Relaxed point defects in Cs2CaSiO4 (Pca21)

Each is one defect in a periodic cell, named by the atoms that it adds and removes. Nearby atoms may have rearranged, and its site needn't be the most stable one. Unless it was free, the lattice is the bulk crystal's, which may come from another functional.

One interstitial O atom (Ca8Cs16O33Si8), relaxed in r2SCAN with the lattice free:
65
Lattice="12.1593 -0.0957 0.0039 -12.1117 -5.9617 -0.0087 12.1541 -0.1096 -17.0538" pbc="T T T"
Si 9.272 -3.369 -17.053
Cs 12.221 -6.083 -17.035
Si 15.29 -2.934 -16.97
Cs 6.163 -6.042 -16.931
O 16.729 -3.499 -16.386
O 10.695 -2.859 -16.398
O 8.082 -3.273 -15.926
O 14.27 -2.654 -15.707
Cs 3.076 -5.737 -14.922
Ca 6.159 -3.069 -14.9
Ca 12.265 -3.064 -14.876
Cs 21.38 -0.552 -14.882
O 12.097 -5.065 -13.978
O 17.954 -1.172 -14.037
O 6.057 -4.57 -13.307
O 11.816 -1.591 -13.308
Cs 15.405 -2.71 -12.775
Si 18.286 -0.163 -12.78
Si 0.055 -6.05 -12.749
Cs 9.244 -3.536 -12.75
O 19.804 -0.459 -12.222
O 1.577 -6.026 -12.124
O -1.018 -5.663 -11.562
O 17.198 -0.419 -11.572
Cs 12.296 -3.045 -10.69
Ca 9.177 -0.347 -10.651
Ca 3.178 -5.818 -10.634
Cs 6.195 -3.15 -10.632
O 3.316 -3.778 -9.786
O 9.427 -2.349 -9.757
O 8.733 -4.877 -9.146
O 14.945 -1.338 -9.032
Cs 0.085 -5.955 -8.582
Si 8.993 -3.372 -8.54
Si 2.965 -2.79 -8.515
Cs 6.017 -0.197 -8.463
O 7.599 -2.812 -7.858
O 1.548 -3.305 -7.847
O 10.172 -3.428 -7.4
O 4.157 -2.86 -7.382
Cs 9.18 -0.439 -6.496
Cs 2.978 -5.656 -6.378
Ca -0.075 -2.982 -6.403
Ca 6.058 -3.187 -6.322
O -5.606 -5.124 -5.575
O 12.307 -1.06 -5.527
O 0.134 -4.447 -4.786
O 6.513 -1.71 -4.728
Si -0.029 -5.996 -4.265
Cs -3.089 -3.439 -4.269
Cs 2.747 -2.564 -4.291
Si 6.283 -0.162 -4.318
O 4.607 -0.166 -3.898
O 4.232 -4.803 -3.77
O 10.577 -0.253 -3.636
O 13.201 -0.346 -3.09
O -5.011 -5.695 -2.998
Ca -9.175 -5.679 -2.112
Cs -0.11 -2.96 -2.121
Cs 6.01 -3.012 -2.059
Ca 9.044 -0.342 -2.081
O -3.23 -2.296 -1.287
O 2.493 -3.988 -0.891
O 3.395 -1.423 -0.741
O -2.716 -4.82 -0.498
